NbVReMoB4 (Cm)

NbVReMoB4 was modelled from NbVMo2B4 (Amm2; itself a constructed crystal) by making a 1 + 1 superlattice of Mo and Re (100) planes (on the ordered crystal's own axes).

VASP relaxed the cell in r2SCAN, with PBE PAW potentials (B, V_sv, Nb_sv, Mo_sv, Re), a 520 eV cutoff, Gaussian smearing of 0.1 eV. A copy was also relaxed with the machine-learned potential PET-OMAD-S.

Computing times, on virtual CPUs of a shared AMD EPYC server
Method | k-points | One run
r2SCAN (VASP) | 13×13×6 | 4.7 min on 8 CPUs
r2SCAN-L (VASP) | 13×13×6 | 4.1 min on 4 CPUs
PET-OMAD-S | n/a | under 1 s on 1 CPU
One run is the wall time to compute the 8-atom cell from scratch, at fixed geometry with those k-points, plus any analysis of its bands, orbitals and charges, which differs between methods.

The density of states is a broadened average over interpolated bands, and can be 20% or more from the value at the Fermi level itself.

data_NbVReMoB4
_symmetry_space_group_name_H-M 'Cm'
_symmetry_Int_Tables_number 8
_cell_length_a 8.409
_cell_length_b 3.15
_cell_length_c 6.126
_cell_angle_alpha 90
_cell_angle_beta 90.05
_cell_angle_gamma 90
loop_
_atom_site_label
_atom_site_fract_x
_atom_site_fract_y
_atom_site_fract_z
B1 0.2923 0 0.0009
B2 0.2973 0 0.4993
B3 0.4175 0 0.2579
B4 0.4146 0 0.7424
V1 0.9971 0 0.4983
Nb1 0.9989 0 0.0008
Re1 0.7073 0 0.2585
Mo1 0.7072 0 0.7418

Property | r2SCAN | PET-OMAD-S
Formation energy (eV/atom) | −0.629 | −0.647
Volume per atom (Å³) | 10.14 | 10.00
Bulk modulus (GPa) | n/a | 275
Density of states within 0.4 eV of E_F (states/eV per atom) | 0.42 | n/a

It has no band gap in r2SCAN.

At 0 K, PET-OMAD-S finds no imaginary vibration in a supercell of 32 atoms.